Relaxed surfaces of Pt7ZnGe2 (I4/mmm)

Miller indices refer to the conventional cell with roughly a = 4.0 Å, c = 20.1 Å. A slab's termination, or an adsorbate's site, needn't be the most stable one. Unless it was free, the lattice is the bulk crystal's, which may come from another functional.

A (116) slab (8 Ge, 28 Pt and 4 Zn atoms), relaxed in RPBE:
40
Lattice="5.7401 0 0 0 13.263 0 0 0 21.1253" pbc="T T F"
Ge 0 12.709 7.035
Ge 0 8.452 7.201
Pt 1.393 10.585 7.245
Pt 4.347 10.585 7.245
Pt 1.474 1.63 7.251
Pt 4.266 1.63 7.251
Zn 0 3.952 7.442
Pt 2.87 3.955 7.461
Pt 1.388 6.297 7.642
Pt 4.353 6.297 7.642
Ge 2.87 10.812 9.217
Pt 1.436 12.94 9.187
Pt 4.304 12.94 9.187
Pt 1.429 8.663 9.387
Pt 4.311 8.663 9.387
Pt 0 2.092 9.564
Zn 2.87 2.109 9.588
Ge 2.87 6.59 9.654
Pt 1.439 4.488 9.861
Pt 4.301 4.488 9.861
Pt 1.431 11.08 11.264
Pt 4.309 11.08 11.264
Zn 0 0.195 11.538
Ge 0 8.977 11.471
Pt 2.87 0.212 11.561
Pt 1.441 6.904 11.739
Pt 4.3 6.904 11.739
Pt 1.434 2.628 11.939
Pt 4.306 2.628 11.939
Ge 0 4.755 11.908
Pt 1.482 9.27 13.484
Pt 4.258 9.27 13.484
Pt 0 11.613 13.664
Zn 2.87 11.615 13.683
Pt 1.396 0.674 13.875
Pt 4.345 0.674 13.875
Pt 1.477 4.982 13.881
Pt 4.263 4.982 13.881
Ge 2.87 7.115 13.924
Ge 2.87 2.858 14.091

A (116) slab with H added as an adsorbate (16 Ge, 1 H, 56 Pt and 8 Zn atoms), relaxed in RPBE with the first 40 atoms held:
81
Lattice="11.4803 0 0 0 13.263 0 0 0 21.1253" pbc="T T F"
Ge 0 12.709 5.785
Ge 5.74 12.709 5.785
Pt 1.474 1.63 6.001
Pt 4.266 1.63 6.001
Pt 7.215 1.63 6.001
Pt 10.006 1.63 6.001
Ge 0 8.452 5.951
Ge 5.74 8.452 5.951
Pt 1.393 10.585 5.995
Pt 4.347 10.585 5.995
Pt 7.134 10.585 5.995
Pt 10.087 10.585 5.995
Zn 0 3.952 6.192
Pt 2.87 3.955 6.211
Zn 5.74 3.952 6.192
Pt 8.61 3.955 6.211
Pt 1.388 6.297 6.392
Pt 4.353 6.297 6.392
Pt 7.128 6.297 6.392
Pt 10.093 6.297 6.392
Pt 1.436 12.94 7.937
Pt 4.304 12.94 7.937
Pt 7.176 12.94 7.937
Pt 10.044 12.94 7.937
Ge 2.87 10.812 7.967
Ge 8.61 10.812 7.967
Pt 1.429 8.663 8.137
Pt 4.311 8.663 8.137
Pt 7.17 8.663 8.137
Pt 10.051 8.663 8.137
Pt 0 2.092 8.314
Zn 2.87 2.109 8.338
Pt 5.74 2.092 8.314
Zn 8.61 2.109 8.338
Ge 2.87 6.59 8.404
Ge 8.61 6.59 8.404
Pt 1.439 4.488 8.611
Pt 4.301 4.488 8.611
Pt 7.179 4.488 8.611
Pt 10.042 4.488 8.611
Pt 1.433 11.093 10.018
Pt 4.304 11.091 10.018
Pt 7.177 11.091 10.019
Pt 10.048 11.093 10.018
Ge 0 8.99 10.215
Ge 5.74 8.99 10.218
Zn 0 0.208 10.306
Pt 2.869 0.226 10.321
Zn 5.74 0.197 10.285
Pt 8.611 0.226 10.322
Pt 1.441 6.914 10.484
Pt 4.299 6.916 10.487
Pt 7.181 6.916 10.487
Pt 10.04 6.915 10.484
Pt 1.438 2.638 10.7
Pt 4.311 2.634 10.688
Pt 7.169 2.634 10.687
Pt 10.043 2.638 10.701
Ge 0 4.766 10.651
Ge 5.74 4.768 10.652
Pt 1.477 9.28 12.231
Pt 4.261 9.282 12.235
Pt 7.22 9.282 12.235
Pt 10.004 9.281 12.231
Pt 0.001 11.628 12.419
Zn 2.87 11.613 12.436
Pt 5.741 11.624 12.413
Zn 8.612 11.613 12.437
Pt 4.337 0.678 12.619
Pt 7.143 0.679 12.62
Pt 1.496 4.996 12.607
Pt 4.278 5.005 12.633
Pt 7.202 5.005 12.633
Pt 9.984 4.996 12.607
Pt 1.424 0.688 12.682
Pt 10.058 0.687 12.681
Ge 2.872 7.136 12.672
Ge 8.608 7.136 12.672
Ge 2.898 2.881 12.843
Ge 8.582 2.881 12.843
H 11.479 1.028 13.661

A (116) slab with H added as an adsorbate (16 Ge, 1 H, 56 Pt and 8 Zn atoms), relaxed in RPBE with the first 40 atoms held:
81
Lattice="11.4803 0 0 0 13.263 0 0 0 21.1253" pbc="T T F"
Ge 0 12.709 5.785
Ge 5.74 12.709 5.785
Pt 1.474 1.63 6.001
Pt 4.266 1.63 6.001
Pt 7.215 1.63 6.001
Pt 10.006 1.63 6.001
Ge 0 8.452 5.951
Ge 5.74 8.452 5.951
Pt 1.393 10.585 5.995
Pt 4.347 10.585 5.995
Pt 7.134 10.585 5.995
Pt 10.087 10.585 5.995
Zn 0 3.952 6.192
Pt 2.87 3.955 6.211
Zn 5.74 3.952 6.192
Pt 8.61 3.955 6.211
Pt 1.388 6.297 6.392
Pt 4.353 6.297 6.392
Pt 7.128 6.297 6.392
Pt 10.093 6.297 6.392
Pt 1.436 12.94 7.937
Pt 4.304 12.94 7.937
Pt 7.176 12.94 7.937
Pt 10.044 12.94 7.937
Ge 2.87 10.812 7.967
Ge 8.61 10.812 7.967
Pt 1.429 8.663 8.137
Pt 4.311 8.663 8.137
Pt 7.17 8.663 8.137
Pt 10.051 8.663 8.137
Pt 0 2.092 8.314
Zn 2.87 2.109 8.338
Pt 5.74 2.092 8.314
Zn 8.61 2.109 8.338
Ge 2.87 6.59 8.404
Ge 8.61 6.59 8.404
Pt 1.439 4.488 8.611
Pt 4.301 4.488 8.611
Pt 7.179 4.488 8.611
Pt 10.042 4.488 8.611
Pt 1.427 11.083 10.027
Pt 4.297 11.082 10.015
Pt 7.183 11.082 10.015
Pt 10.053 11.083 10.027
Ge 0 8.989 10.231
Ge 5.74 8.985 10.213
Zn 0 0.192 10.289
Pt 2.866 0.217 10.308
Zn 5.74 0.191 10.285
Pt 8.614 0.217 10.308
Pt 1.443 6.922 10.494
Pt 4.301 6.906 10.489
Pt 7.179 6.906 10.489
Pt 10.038 6.922 10.494
Ge 0 4.773 10.649
Pt 1.435 2.64 10.684
Pt 4.308 2.63 10.688
Pt 7.173 2.63 10.688
Pt 10.046 2.64 10.684
Ge 5.74 4.76 10.651
Pt 4.252 9.265 12.22
Pt 7.228 9.265 12.22
Pt 1.5 9.25 12.29
Pt 9.98 9.25 12.29
Zn 2.876 11.624 12.43
Pt 5.74 11.606 12.406
Zn 8.605 11.624 12.43
Pt 0 11.652 12.5
Pt 1.394 0.693 12.619
Pt 4.349 0.674 12.621
Pt 7.131 0.674 12.621
Pt 10.086 0.693 12.619
Pt 1.483 4.975 12.616
Pt 4.266 4.97 12.625
Pt 7.214 4.97 12.625
Pt 9.998 4.975 12.616
Ge 2.883 7.098 12.687
Ge 8.597 7.098 12.687
Ge 2.874 2.851 12.846
Ge 8.606 2.851 12.846
H 0 9.911 13.165

A (116) slab with O2H added as an adsorbate (16 Ge, 1 H, 2 O, 56 Pt and 8 Zn atoms), relaxed in RPBE with the first 40 atoms held:
83
Lattice="11.4803 0 0 0 13.263 0 0 0 21.1253" pbc="T T F"
Ge 0 12.709 5.785
Ge 5.74 12.709 5.785
Pt 1.474 1.63 6.001
Pt 4.266 1.63 6.001
Pt 7.215 1.63 6.001
Pt 10.006 1.63 6.001
Ge 0 8.452 5.951
Ge 5.74 8.452 5.951
Pt 1.393 10.585 5.995
Pt 4.347 10.585 5.995
Pt 7.134 10.585 5.995
Pt 10.087 10.585 5.995
Zn 0 3.952 6.192
Pt 2.87 3.955 6.211
Zn 5.74 3.952 6.192
Pt 8.61 3.955 6.211
Pt 1.388 6.297 6.392
Pt 4.353 6.297 6.392
Pt 7.128 6.297 6.392
Pt 10.093 6.297 6.392
Pt 1.436 12.94 7.937
Pt 4.304 12.94 7.937
Pt 7.176 12.94 7.937
Pt 10.044 12.94 7.937
Ge 2.87 10.812 7.967
Ge 8.61 10.812 7.967
Pt 1.429 8.663 8.137
Pt 4.311 8.663 8.137
Pt 7.17 8.663 8.137
Pt 10.051 8.663 8.137
Pt 0 2.092 8.314
Zn 2.87 2.109 8.338
Pt 5.74 2.092 8.314
Zn 8.61 2.109 8.338
Ge 2.87 6.59 8.404
Ge 8.61 6.59 8.404
Pt 1.439 4.488 8.611
Pt 4.301 4.488 8.611
Pt 7.179 4.488 8.611
Pt 10.042 4.488 8.611
Pt 1.434 11.069 10.009
Pt 4.308 11.095 10.023
Pt 7.172 11.095 10.023
Pt 10.047 11.069 10.009
Ge 0 8.97 10.217
Ge 5.74 8.985 10.211
Zn 0 0.199 10.292
Zn 5.74 0.193 10.279
Pt 2.829 0.206 10.355
Pt 8.651 0.206 10.355
Pt 1.441 6.897 10.487
Pt 4.298 6.912 10.485
Pt 7.182 6.912 10.485
Pt 10.04 6.897 10.487
Ge 5.74 4.763 10.648
Pt 1.444 2.624 10.695
Pt 4.316 2.627 10.674
Pt 7.165 2.627 10.674
Pt 10.036 2.624 10.695
Ge 0 4.752 10.659
Pt 1.482 9.258 12.233
Pt 4.269 9.265 12.232
Pt 7.212 9.265 12.232
Pt 9.998 9.258 12.233
Pt 0 11.594 12.38
Zn 2.895 11.58 12.435
Pt 5.74 11.613 12.423
Zn 8.586 11.58 12.435
Pt 4.37 0.685 12.623
Pt 7.11 0.685 12.623
Pt 1.506 4.963 12.611
Pt 4.295 5.024 12.641
Pt 7.185 5.024 12.641
Pt 9.974 4.963 12.611
Pt 1.485 0.639 12.663
Pt 9.995 0.639 12.663
Ge 2.864 7.125 12.675
Ge 8.616 7.125 12.675
Ge 2.942 2.892 12.826
Ge 8.538 2.892 12.826
O 0 0.882 14.2
H 0 2.823 14.31
O 0 2.113 14.994

A (116) slab with O2H added as an adsorbate (16 Ge, 1 H, 2 O, 56 Pt and 8 Zn atoms), relaxed in RPBE with the first 40 atoms held:
83
Lattice="11.4803 0 0 0 13.263 0 0 0 21.1253" pbc="T T F"
Ge 0 12.709 5.785
Ge 5.74 12.709 5.785
Pt 1.474 1.63 6.001
Pt 4.266 1.63 6.001
Pt 7.215 1.63 6.001
Pt 10.006 1.63 6.001
Ge 0 8.452 5.951
Ge 5.74 8.452 5.951
Pt 1.393 10.585 5.995
Pt 4.347 10.585 5.995
Pt 7.134 10.585 5.995
Pt 10.087 10.585 5.995
Zn 0 3.952 6.192
Pt 2.87 3.955 6.211
Zn 5.74 3.952 6.192
Pt 8.61 3.955 6.211
Pt 1.388 6.297 6.392
Pt 4.353 6.297 6.392
Pt 7.128 6.297 6.392
Pt 10.093 6.297 6.392
Pt 1.436 12.94 7.937
Pt 4.304 12.94 7.937
Pt 7.176 12.94 7.937
Pt 10.044 12.94 7.937
Ge 2.87 10.812 7.967
Ge 8.61 10.812 7.967
Pt 1.429 8.663 8.137
Pt 4.311 8.663 8.137
Pt 7.17 8.663 8.137
Pt 10.051 8.663 8.137
Pt 0 2.092 8.314
Zn 2.87 2.109 8.338
Pt 5.74 2.092 8.314
Zn 8.61 2.109 8.338
Ge 2.87 6.59 8.404
Ge 8.61 6.59 8.404
Pt 1.439 4.488 8.611
Pt 4.301 4.488 8.611
Pt 7.179 4.488 8.611
Pt 10.042 4.488 8.611
Pt 1.424 11.067 10.003
Pt 4.294 11.102 10.028
Pt 7.168 11.096 10.019
Pt 10.042 11.06 10.004
Ge -0.001 8.964 10.218
Ge 5.736 8.992 10.212
Zn 5.734 0.191 10.275
Pt 8.659 0.206 10.349
Zn 11.466 0.205 10.302
Pt 2.785 0.208 10.37
Pt 1.439 6.894 10.479
Pt 4.3 6.916 10.482
Pt 7.179 6.912 10.483
Pt 10.038 6.893 10.484
Ge 5.738 4.758 10.648
Pt 1.433 2.614 10.715
Pt 4.311 2.614 10.666
Pt 7.165 2.627 10.673
Pt 10.036 2.62 10.691
Ge 11.479 4.744 10.661
Pt 1.474 9.259 12.232
Pt 4.254 9.275 12.231
Pt 7.208 9.264 12.231
Pt 9.997 9.254 12.231
Zn 2.873 11.585 12.428
Pt 5.73 11.616 12.414
Zn 8.572 11.576 12.424
Pt 11.465 11.598 12.378
Pt 4.353 0.689 12.624
Pt 7.094 0.69 12.614
Pt 1.519 4.986 12.601
Pt 4.314 5.04 12.649
Pt 7.196 5.012 12.635
Pt 9.985 4.981 12.617
Pt 1.447 0.65 12.718
Pt 9.974 0.618 12.682
Ge 2.868 7.136 12.67
Ge 8.611 7.125 12.673
Ge 2.954 2.915 12.816
Ge 8.57 2.886 12.814
O 0.856 0.868 14.636
O 10.852 0.665 14.8
H 10.84 12.991 15.09
